Relaxed crystal structures

TiSnO4 (Cmm2), relaxed in r2SCAN+rVV10:
{"group": "Cmm2", "cell": {"a": 6.591, "b": 6.636, "c": 3.075}, "sites": [["Ti", "2a", 0, 0, 0.035], ["Sn", "2b", 0, 0.5, 0.5], ["O", "4d", 0.2967, 0, -0.0006], ["O", "4e", 0, 0.188, 0.4994]]}
